Relaxed structures from a DFT study of ZrCl4 adsorbed on bare C54-TiSi2(001)

They can include metastable forms and reference structures, such as a clean host or a free molecule. Learned potentials proposed many of the starting structures, and made any amorphous part.

A slab (4 Cl, 64 Si, 32 Ti and 1 Zr atoms), relaxed in r2SCAN+rVV10 with the first 48 atoms held:
101
Lattice="12.5473 0 0 -1.763 12.492 0 0 0 27" pbc="T T F"
Si 4.962 0.254 5
Ti 2.242 0.781 5
Si 12.07 1.307 5
Si 9.447 1.816 5
Ti 6.727 2.342 5
Si 4.008 2.869 5
Si 1.384 3.377 5
Ti 11.212 3.904 5
Si 8.493 4.43 5
Si 5.869 4.939 5
Ti 3.15 5.465 5
Si 0.43 5.992 5
Si 10.354 6.5 5
Ti 7.635 7.027 5
Si 4.915 7.553 5
Si 2.292 8.062 5
Ti -0.428 8.588 5
Si 9.4 9.115 5
Si 6.776 9.623 5
Ti 4.057 10.15 5
Si 1.337 10.676 5
Si -1.286 11.184 5
Ti 8.542 11.711 5
Si 5.822 12.238 5
Ti 0 0 7.127
Si 9.828 0.527 7.127
Si 7.204 1.035 7.127
Ti 4.485 1.562 7.127
Si 1.765 2.088 7.127
Si 11.689 2.596 7.127
Ti 8.97 3.123 7.127
Si 6.25 3.65 7.127
Si 3.627 4.158 7.127
Ti 0.907 4.684 7.127
Si 10.735 5.211 7.127
Si 8.112 5.719 7.127
Ti 5.392 6.246 7.127
Si 2.673 6.773 7.127
Si 0.049 7.281 7.127
Ti 9.877 7.808 7.127
Si 7.157 8.334 7.127
Si 4.534 8.842 7.127
Ti 1.815 9.369 7.127
Si -0.905 9.896 7.127
Si 9.019 10.404 7.127
Ti 6.299 10.931 7.127
Si 3.58 11.457 7.127
Si 0.956 11.965 7.127
Si 1.823 5.733 9.247
Si 0.895 8.317 9.243
Ti 8.078 9.353 9.235
Si 3.589 0.5 9.273
Si 0.88 1.078 9.276
Ti 10.726 1.578 9.326
Si 8.046 2.108 9.275
Si 5.423 2.618 9.27
Ti 2.689 3.148 9.296
Si -0.038 3.692 9.312
Si 9.883 4.208 9.253
Ti 7.197 4.688 9.289
Si 4.478 5.184 9.296
Ti 11.646 6.267 9.253
Si 8.925 6.818 9.29
Si 6.336 7.272 9.267
Ti 3.613 7.799 9.303
Si 10.811 8.841 9.335
Si 5.369 9.87 9.262
Si 2.746 10.405 9.287
Ti 0.031 10.911 9.301
Si 9.861 11.402 9.267
Si 7.242 11.899 9.292
Ti 4.547 12.474 9.302
Si 11.239 0.093 11.324
Si 5.782 1.413 11.327
Si 3.162 1.745 11.323
Si 2.099 4.565 11.32
Si 0.564 9.452 11.321
Si -0.475 12.337 11.318
Ti 8.551 0.752 11.358
Si 10.226 3.097 11.357
Si 7.668 3.275 11.411
Si -0.473 5.026 11.447
Ti 9.369 5.534 11.413
Si 6.64 6.03 11.378
Si 4.088 6.368 11.389
Ti 1.386 7.031 11.4
Si 11.212 7.511 11.447
Si 8.584 8.187 11.441
Ti 5.84 8.542 11.412
Si 3.141 9.228 11.396
Si 5.111 11.043 11.36
Ti 0.423 2.337 11.475
Ti 4.906 3.852 11.527
Si 7.694 10.571 11.454
Ti 2.268 11.754 11.468
Ti 10.399 10.185 11.57
Zr 2.22 0.797 13.533
Cl 3.861 2.997 13.837
Cl 0.291 2.352 13.927
Cl -1.15 11.057 13.853
Cl 2.382 11.733 13.922

A slab (4 Cl, 64 Si, 32 Ti and 1 Zr atoms), relaxed in r2SCAN+rVV10 with the first 48 atoms held:
101
Lattice="12.5473 0 0 -1.763 12.492 0 0 0 27" pbc="T T F"
Si 4.962 0.254 5
Ti 2.242 0.781 5
Si 12.07 1.307 5
Si 9.447 1.816 5
Ti 6.727 2.342 5
Si 4.008 2.869 5
Si 1.384 3.377 5
Ti 11.212 3.904 5
Si 8.493 4.43 5
Si 5.869 4.939 5
Ti 3.15 5.465 5
Si 0.43 5.992 5
Si 10.354 6.5 5
Ti 7.635 7.027 5
Si 4.915 7.553 5
Si 2.292 8.062 5
Ti -0.428 8.588 5
Si 9.4 9.115 5
Si 6.776 9.623 5
Ti 4.057 10.15 5
Si 1.337 10.676 5
Si -1.286 11.184 5
Ti 8.542 11.711 5
Si 5.822 12.238 5
Ti 0 0 7.127
Si 9.828 0.527 7.127
Si 7.204 1.035 7.127
Ti 4.485 1.562 7.127
Si 1.765 2.088 7.127
Si 11.689 2.596 7.127
Ti 8.97 3.123 7.127
Si 6.25 3.65 7.127
Si 3.627 4.158 7.127
Ti 0.907 4.684 7.127
Si 10.735 5.211 7.127
Si 8.112 5.719 7.127
Ti 5.392 6.246 7.127
Si 2.673 6.773 7.127
Si 0.049 7.281 7.127
Ti 9.877 7.808 7.127
Si 7.157 8.334 7.127
Si 4.534 8.842 7.127
Ti 1.815 9.369 7.127
Si -0.905 9.896 7.127
Si 9.019 10.404 7.127
Ti 6.299 10.931 7.127
Si 3.58 11.457 7.127
Si 0.956 11.965 7.127
Si 10.793 8.855 9.247
Si 9.866 11.439 9.243
Ti 4.501 12.476 9.234
Si 3.555 0.502 9.262
Si 0.931 1.038 9.286
Ti 10.764 1.541 9.303
Si 8.047 2.034 9.267
Si 5.428 2.53 9.291
Ti 2.732 3.105 9.301
Si 0.011 3.623 9.273
Si 9.851 4.199 9.276
Ti 7.149 4.701 9.327
Si 4.469 5.229 9.274
Si 1.845 5.74 9.271
Ti 11.659 6.27 9.296
Si 8.933 6.815 9.312
Si 6.305 7.33 9.253
Ti 3.62 7.811 9.29
Si 0.901 8.307 9.295
Ti 8.068 9.389 9.253
Si 5.347 9.941 9.29
Si 2.758 10.397 9.266
Ti 0.035 10.922 9.304
Si 7.234 11.964 9.334
Si 11.297 0.079 11.323
Si 10.258 2.969 11.319
Si 7.662 3.214 11.325
Si 2.206 4.535 11.328
Si -0.413 4.87 11.324
Si 11.072 7.686 11.321
Si 3.299 1.678 11.36
Ti 4.976 3.875 11.36
Si 6.651 6.22 11.358
Si 4.094 6.393 11.41
Si 8.5 8.147 11.446
Ti 5.793 8.657 11.412
Si 3.065 9.16 11.376
Si 0.511 9.487 11.39
Ti 10.358 10.151 11.4
Si 7.634 10.637 11.446
Si 5.004 11.31 11.442
Ti 2.262 11.667 11.412
Si -0.436 12.354 11.395
Si 5.88 1.201 11.454
Ti 0.456 2.386 11.468
Ti 9.393 5.459 11.474
Ti 1.33 6.974 11.528
Ti 8.583 0.814 11.567
Zr 11.193 3.923 13.533
Cl 0.289 6.128 13.835
Cl 9.588 1.688 13.852
Cl 0.57 2.365 13.922
Cl 9.264 5.48 13.926

A slab (4 Cl, 64 Si, 32 Ti and 1 Zr atoms), relaxed in r2SCAN+rVV10 with the first 48 atoms held:
101
Lattice="12.5473 0 0 -1.763 12.492 0 0 0 27" pbc="T T F"
Si 4.962 0.254 5
Ti 2.242 0.781 5
Si 12.07 1.307 5
Si 9.447 1.816 5
Ti 6.727 2.342 5
Si 4.008 2.869 5
Si 1.384 3.377 5
Ti 11.212 3.904 5
Si 8.493 4.43 5
Si 5.869 4.939 5
Ti 3.15 5.465 5
Si 0.43 5.992 5
Si 10.354 6.5 5
Ti 7.635 7.027 5
Si 4.915 7.553 5
Si 2.292 8.062 5
Ti -0.428 8.588 5
Si 9.4 9.115 5
Si 6.776 9.623 5
Ti 4.057 10.15 5
Si 1.337 10.676 5
Si -1.286 11.184 5
Ti 8.542 11.711 5
Si 5.822 12.238 5
Ti 0 0 7.127
Si 9.828 0.527 7.127
Si 7.204 1.035 7.127
Ti 4.485 1.562 7.127
Si 1.765 2.088 7.127
Si 11.689 2.596 7.127
Ti 8.97 3.123 7.127
Si 6.25 3.65 7.127
Si 3.627 4.158 7.127
Ti 0.907 4.684 7.127
Si 10.735 5.211 7.127
Si 8.112 5.719 7.127
Ti 5.392 6.246 7.127
Si 2.673 6.773 7.127
Si 0.049 7.281 7.127
Ti 9.877 7.808 7.127
Si 7.157 8.334 7.127
Si 4.534 8.842 7.127
Ti 1.815 9.369 7.127
Si -0.905 9.896 7.127
Si 9.019 10.404 7.127
Ti 6.299 10.931 7.127
Si 3.58 11.457 7.127
Si 0.956 11.965 7.127
Si 3.573 0.509 9.242
Ti 7.181 4.685 9.239
Si 10.789 8.86 9.242
Ti 0.026 10.93 9.243
Ti 6.287 0.008 9.331
Si 0.922 1.016 9.315
Ti 10.738 1.558 9.291
Si 8.019 2.151 9.288
Si 5.397 2.633 9.291
Ti 2.694 3.113 9.309
Si 0.008 3.629 9.28
Si 9.883 4.179 9.275
Si 4.478 5.19 9.275
Si 1.807 5.741 9.279
Ti -0.88 6.257 9.309
Si 8.964 6.736 9.291
Si 6.343 7.218 9.289
Ti 3.623 7.811 9.29
Si 0.891 8.353 9.315
Ti 8.076 9.361 9.329
Si 5.385 9.88 9.261
Si 2.738 10.405 9.259
Si 9.861 11.455 9.259
Si 7.215 11.979 9.261
Si 3.188 1.635 11.318
Si 10.221 2.968 11.327
Si 2.207 4.534 11.349
Si -0.392 4.836 11.349
Si 4.14 6.403 11.326
Si 11.175 7.734 11.317
Si 11.31 0.132 11.354
Ti 8.472 0.827 11.363
Si 5.765 1.456 11.385
Si 8.597 7.916 11.384
Ti 5.889 8.54 11.365
Si 3.054 9.237 11.354
Si 0.467 9.708 11.441
Ti 10.3 10.143 11.4
Si 7.568 10.853 11.394
Si 5.035 11.005 11.394
Ti 2.299 11.718 11.399
Si -0.414 12.153 11.441
Ti 0.459 2.358 11.485
Si 7.602 3.482 11.46
Si 6.762 5.884 11.46
Ti 1.356 7.011 11.485
Ti 4.88 3.921 11.562
Ti 9.483 5.449 11.563
Zr 0.907 4.685 13.571
Cl 0.39 2.259 13.933
Cl 3.577 3.99 13.857
Cl 10.779 5.385 13.854
Cl 1.423 7.111 13.933

A slab (4 Cl, 64 Si, 32 Ti and 1 Zr atoms), relaxed in rev-vdW-DF2 with the first 48 atoms held:
101
Lattice="12.6175 0 0 -1.7729 12.5619 0 0 0 27.1512" pbc="T T F"
Si 4.99 0.255 5.028
Ti 2.255 0.785 5.028
Si 12.138 1.314 5.028
Si 9.5 1.826 5.028
Ti 6.765 2.355 5.028
Si 4.03 2.885 5.028
Si 1.392 3.396 5.028
Ti 11.275 3.926 5.028
Si 8.541 4.455 5.028
Si 5.902 4.967 5.028
Ti 3.168 5.496 5.028
Si 0.432 6.026 5.028
Si 10.412 6.536 5.028
Ti 7.678 7.066 5.028
Si 4.942 7.595 5.028
Si 2.305 8.107 5.028
Ti -0.43 8.636 5.028
Si 9.453 9.166 5.028
Si 6.814 9.677 5.028
Ti 4.08 10.207 5.028
Si 1.344 10.736 5.028
Si -1.293 11.247 5.028
Ti 8.59 11.777 5.028
Si 5.855 12.306 5.028
Ti 0 0 7.167
Si 9.883 0.53 7.167
Si 7.244 1.041 7.167
Ti 4.51 1.571 7.167
Si 1.775 2.1 7.167
Si 11.755 2.611 7.167
Ti 9.02 3.141 7.167
Si 6.285 3.67 7.167
Si 3.647 4.181 7.167
Ti 0.912 4.71 7.167
Si 10.795 5.24 7.167
Si 8.157 5.751 7.167
Ti 5.422 6.281 7.167
Si 2.688 6.811 7.167
Si 0.049 7.322 7.167
Ti 9.932 7.852 7.167
Si 7.197 8.381 7.167
Si 4.559 8.892 7.167
Ti 1.825 9.421 7.167
Si -0.91 9.951 7.167
Si 9.069 10.462 7.167
Ti 6.334 10.992 7.167
Si 3.6 11.521 7.167
Si 0.961 12.032 7.167
Ti 6.309 0 9.301
Si 3.588 0.533 9.311
Si 0.913 1.052 9.313
Si 8.109 2.089 9.295
Ti 2.691 3.136 9.337
Si -0.038 3.728 9.335
Si 9.935 4.211 9.345
Si 4.524 5.221 9.327
Si 1.822 5.767 9.327
Ti -0.886 6.281 9.293
Si 9.023 6.794 9.327
Si 6.32 7.341 9.327
Si 0.91 8.351 9.345
Si 10.882 8.835 9.335
Ti 8.154 9.426 9.338
Si 2.735 10.473 9.296
Si 9.932 11.51 9.313
Si 7.256 12.029 9.311
Ti 10.829 1.578 9.378
Si 5.428 2.598 9.359
Ti 7.224 4.7 9.356
Ti 3.621 7.862 9.356
Si 5.417 9.964 9.359
Ti 0.016 10.985 9.379
Ti 8.586 0.789 11.446
Si 3.255 1.714 11.429
Ti 0.419 2.397 11.42
Si 7.715 3.225 11.391
Si 2.187 4.546 11.394
Si 6.734 6.113 11.407
Si 4.111 6.449 11.407
Si 8.658 8.015 11.394
Si 3.13 9.337 11.391
Ti 10.426 10.165 11.419
Si 7.588 10.849 11.429
Ti 2.259 11.774 11.446
Si 11.337 0.095 11.46
Si 5.849 1.268 11.49
Si 10.311 3.017 11.456
Ti 4.967 3.947 11.534
Si -0.45 5.048 11.514
Si 11.294 7.514 11.515
Ti 5.878 8.615 11.534
Si 0.534 9.544 11.456
Si 4.996 11.295 11.49
Si -0.494 12.467 11.46
Ti 9.421 5.514 11.602
Ti 1.424 7.047 11.602
Zr 5.423 6.281 13.632
Cl 8.084 5.584 13.899
Cl 2.762 6.978 13.899
Cl 4.901 3.849 13.984
Cl 5.944 8.713 13.984

A slab (4 Cl, 64 Si, 32 Ti and 1 Zr atoms), relaxed in vdW-DF2 with the first 48 atoms held:
101
Lattice="12.8861 0 0 -1.8106 12.8293 0 0 0 27.729" pbc="T T F"
Si 5.096 0.261 5.135
Ti 2.303 0.802 5.135
Si 12.396 1.342 5.135
Si 9.702 1.865 5.135
Ti 6.909 2.405 5.135
Si 4.116 2.946 5.135
Si 1.421 3.468 5.135
Ti 11.515 4.009 5.135
Si 8.722 4.55 5.135
Si 6.028 5.072 5.135
Ti 3.235 5.613 5.135
Si 0.442 6.154 5.135
Si 10.634 6.676 5.135
Ti 7.841 7.217 5.135
Si 5.048 7.757 5.135
Si 2.354 8.28 5.135
Ti -0.44 8.82 5.135
Si 9.654 9.361 5.135
Si 6.959 9.883 5.135
Ti 4.166 10.424 5.135
Si 1.373 10.964 5.135
Si -1.321 11.486 5.135
Ti 8.773 12.027 5.135
Si 5.979 12.568 5.135
Ti 0 0 7.319
Si 10.093 0.541 7.319
Si 7.399 1.063 7.319
Ti 4.606 1.604 7.319
Si 1.813 2.144 7.319
Si 12.005 2.666 7.319
Ti 9.212 3.207 7.319
Si 6.419 3.749 7.319
Si 3.725 4.27 7.319
Ti 0.931 4.811 7.319
Si 11.025 5.352 7.319
Si 8.331 5.873 7.319
Ti 5.538 6.415 7.319
Si 2.745 6.956 7.319
Si 0.05 7.478 7.319
Ti 10.144 8.019 7.319
Si 7.35 8.559 7.319
Si 4.656 9.081 7.319
Ti 1.864 9.622 7.319
Si -0.929 10.163 7.319
Si 9.262 10.685 7.319
Ti 6.469 11.226 7.319
Si 3.677 11.766 7.319
Si 0.982 12.288 7.319
Ti 6.443 0.001 9.453
Si 3.657 0.563 9.492
Si 0.927 1.078 9.512
Si 8.29 2.143 9.474
Ti 2.749 3.21 9.545
Si -0.05 3.832 9.504
Si 10.152 4.299 9.546
Si 4.635 5.332 9.515
Si 1.853 5.89 9.516
Ti -0.906 6.415 9.474
Si 9.221 6.939 9.516
Si 6.439 7.496 9.516
Si 0.926 8.53 9.546
Si 11.125 8.998 9.503
Ti 8.325 9.62 9.545
Si 2.787 10.687 9.474
Si 10.148 11.752 9.512
Si 7.418 12.267 9.492
Ti 11.065 1.596 9.605
Si 5.551 2.632 9.554
Ti 7.376 4.796 9.556
Ti 3.7 8.034 9.555
Si 5.525 10.197 9.555
Ti 0.011 11.232 9.605
Ti 8.771 0.801 11.62
Ti 0.378 2.493 11.589
Si 7.898 3.256 11.614
Si 2.175 4.675 11.611
Si 6.871 6.289 11.616
Si 4.2 6.539 11.615
Si 8.895 8.153 11.611
Si 3.182 9.576 11.614
Ti 10.699 10.334 11.59
Ti 2.304 12.028 11.619
Si 1.3 0.04 11.733
Si 6.026 1.222 11.736
Si 3.437 1.726 11.669
Si 10.483 3.109 11.688
Ti 5.099 4.02 11.728
Ti 5.976 8.809 11.728
Si 0.596 9.72 11.688
Si 7.635 11.104 11.67
Si 5.049 11.61 11.737
Si 9.773 12.788 11.734
Si -0.478 5.285 11.849
Ti 9.584 5.618 11.827
Ti 1.492 7.214 11.827
Si 11.54 7.582 11.833
Zr 5.534 6.415 13.885
Cl 8.265 5.707 14.244
Cl 2.811 7.122 14.244
Cl 5.029 3.931 14.255
Cl 6.055 8.895 14.255

A slab (4 Cl, 64 Si, 32 Ti and 1 Zr atoms), relaxed in optB88-vdW with the first 48 atoms held:
101
Lattice="12.6778 0 0 -1.7814 12.6219 0 0 0 27.2808" pbc="T T F"
Si 5.014 0.257 5.052
Ti 2.265 0.789 5.052
Si 12.195 1.321 5.052
Si 9.545 1.835 5.052
Ti 6.797 2.366 5.052
Si 4.05 2.899 5.052
Si 1.398 3.412 5.052
Ti 11.329 3.945 5.052
Si 8.581 4.476 5.052
Si 5.93 4.99 5.052
Ti 3.183 5.522 5.052
Si 0.434 6.054 5.052
Si 10.462 6.568 5.052
Ti 7.714 7.1 5.052
Si 4.966 7.632 5.052
Si 2.316 8.146 5.052
Ti -0.433 8.677 5.052
Si 9.498 9.21 5.052
Si 6.847 9.723 5.052
Ti 4.099 10.256 5.052
Si 1.351 10.787 5.052
Si -1.299 11.3 5.052
Ti 8.631 11.833 5.052
Si 5.883 12.365 5.052
Ti 0 0 7.201
Si 9.93 0.532 7.201
Si 7.279 1.046 7.201
Ti 4.532 1.578 7.201
Si 1.783 2.11 7.201
Si 11.811 2.623 7.201
Ti 9.063 3.156 7.201
Si 6.315 3.688 7.201
Si 3.665 4.201 7.201
Ti 0.916 4.733 7.201
Si 10.847 5.265 7.201
Si 8.196 5.779 7.201
Ti 5.448 6.311 7.201
Si 2.701 6.843 7.201
Si 0.049 7.357 7.201
Ti 9.98 7.889 7.201
Si 7.231 8.421 7.201
Si 4.581 8.934 7.201
Ti 1.834 9.466 7.201
Si -0.914 9.999 7.201
Si 9.113 10.512 7.201
Ti 6.364 11.045 7.201
Si 3.617 11.576 7.201
Si 0.966 12.089 7.201
Ti 6.339 0 9.334
Si 3.607 0.538 9.348
Si 8.152 2.103 9.333
Ti -0.891 6.311 9.327
Si 2.744 10.52 9.334
Si 7.289 12.084 9.348
Si 0.913 1.06 9.353
Ti 10.883 1.583 9.432
Si 5.454 2.608 9.401
Ti 2.703 3.153 9.384
Si -0.04 3.757 9.374
Si 9.98 4.236 9.386
Ti 7.258 4.721 9.4
Si 4.552 5.248 9.368
Si 1.829 5.795 9.367
Si 9.068 6.826 9.367
Si 6.344 7.374 9.368
Ti 3.639 7.901 9.4
Si 0.917 8.386 9.386
Si 10.936 8.865 9.374
Ti 8.194 9.469 9.385
Si 5.443 10.014 9.401
Ti 0.014 11.039 9.432
Si 9.984 11.563 9.353
Ti 0.409 2.422 11.446
Si 7.756 3.23 11.438
Si 2.184 4.578 11.437
Si 8.713 8.043 11.437
Si 3.14 9.392 11.438
Ti 10.488 10.201 11.446
Si 11.396 0.054 11.515
Ti 8.628 0.792 11.476
Si 5.885 1.268 11.536
Si 3.294 1.71 11.476
Si 10.353 3.053 11.499
Si 6.767 6.152 11.45
Si 4.129 6.469 11.45
Si 0.544 9.568 11.499
Si 7.601 10.912 11.476
Si 5.011 11.354 11.537
Ti 2.269 11.83 11.476
Si -0.501 12.568 11.515
Ti 4.993 3.964 11.573
Si -0.462 5.111 11.586
Si 11.359 7.512 11.587
Ti 5.904 8.658 11.572
Ti 9.455 5.54 11.651
Ti 1.441 7.082 11.651
Zr 5.449 6.311 13.677
Cl 4.921 3.873 14.033
Cl 8.117 5.615 13.97
Cl 2.781 7.006 13.97
Cl 5.975 8.749 14.033

The free adsorbate (4 Cl and 1 Zr atoms), relaxed in optB88-vdW:
5
pbc="F F F"
Zr 0 0 0
Cl -1.574 -0.994 -1.404
Cl 2.104 -0.098 -0.999
Cl -0.584 2.227 0.367
Cl 0.054 -1.136 2.035

A slab (64 Si and 32 Ti atoms), relaxed in vdW-DF2 with the first 48 atoms held:
96
Lattice="12.8861 0 0 -1.8106 12.8293 0 0 0 27.729" pbc="T T F"
Si 5.096 0.261 5.135
Ti 2.303 0.802 5.135
Si 12.396 1.342 5.135
Si 9.702 1.865 5.135
Ti 6.909 2.405 5.135
Si 4.116 2.946 5.135
Si 1.421 3.468 5.135
Ti 11.515 4.009 5.135
Si 8.722 4.55 5.135
Si 6.028 5.072 5.135
Ti 3.235 5.613 5.135
Si 0.442 6.154 5.135
Si 10.634 6.676 5.135
Ti 7.841 7.217 5.135
Si 5.048 7.757 5.135
Si 2.354 8.28 5.135
Ti -0.44 8.82 5.135
Si 9.654 9.361 5.135
Si 6.959 9.883 5.135
Ti 4.166 10.424 5.135
Si 1.373 10.964 5.135
Si -1.321 11.486 5.135
Ti 8.773 12.027 5.135
Si 5.979 12.568 5.135
Ti 0 0 7.319
Si 10.093 0.541 7.319
Si 7.399 1.063 7.319
Ti 4.606 1.604 7.319
Si 1.813 2.144 7.319
Si 12.005 2.666 7.319
Ti 9.212 3.207 7.319
Si 6.419 3.749 7.319
Si 3.725 4.27 7.319
Ti 0.931 4.811 7.319
Si 11.025 5.352 7.319
Si 8.331 5.873 7.319
Ti 5.538 6.415 7.319
Si 2.745 6.956 7.319
Si 0.05 7.478 7.319
Ti 10.144 8.019 7.319
Si 7.35 8.559 7.319
Si 4.656 9.081 7.319
Ti 1.864 9.622 7.319
Si -0.929 10.163 7.319
Si 9.262 10.685 7.319
Ti 6.469 11.226 7.319
Si 3.677 11.766 7.319
Si 0.982 12.288 7.319
Si 3.592 0.581 9.503
Si 0.978 1.098 9.549
Ti 11.052 1.566 9.542
Si 5.584 2.679 9.455
Ti 2.769 3.207 9.528
Si -0.045 3.736 9.454
Ti 7.373 4.849 9.542
Si 4.56 5.317 9.549
Si 1.945 5.834 9.502
Si 9.245 6.953 9.525
Si 6.481 7.486 9.482
Si 0.927 8.573 9.492
Si 11.096 9.001 9.474
Ti 8.307 9.622 9.545
Si 5.518 10.242 9.473
Si 2.8 10.671 9.493
Si 10.133 11.758 9.483
Si 7.368 12.292 9.525
Ti 6.391 0.041 9.586
Si 8.206 2.157 9.551
Si 10.219 4.257 9.551
Ti -0.852 6.374 9.586
Ti 3.719 8.001 9.582
Ti 0.009 11.243 9.582
Ti 5.969 8.892 11.544
Ti 10.644 10.352 11.544
Si 4.266 1.801 11.576
Ti 0.028 2.351 11.62
Ti 5.51 4.064 11.62
Si 1.275 4.614 11.577
Ti 1.504 7.252 11.612
Ti 2.223 11.992 11.612
Ti 8.707 0.795 11.659
Ti 9.716 5.619 11.659
Si 6.769 6.46 11.719
Si 11.689 7.967 11.734
Si 8.775 8.117 11.67
Si 3.133 9.504 11.669
Si 0.593 9.74 11.669
Si 7.839 11.127 11.67
Si 4.925 11.276 11.733
Si 9.846 12.784 11.72
Si 1.322 0.049 11.776
Si 10.386 3.042 11.766
Si 8.038 3.372 11.765
Si 4.216 6.366 11.777
Si 6.184 0.6 12.518
Si -0.646 5.813 12.516
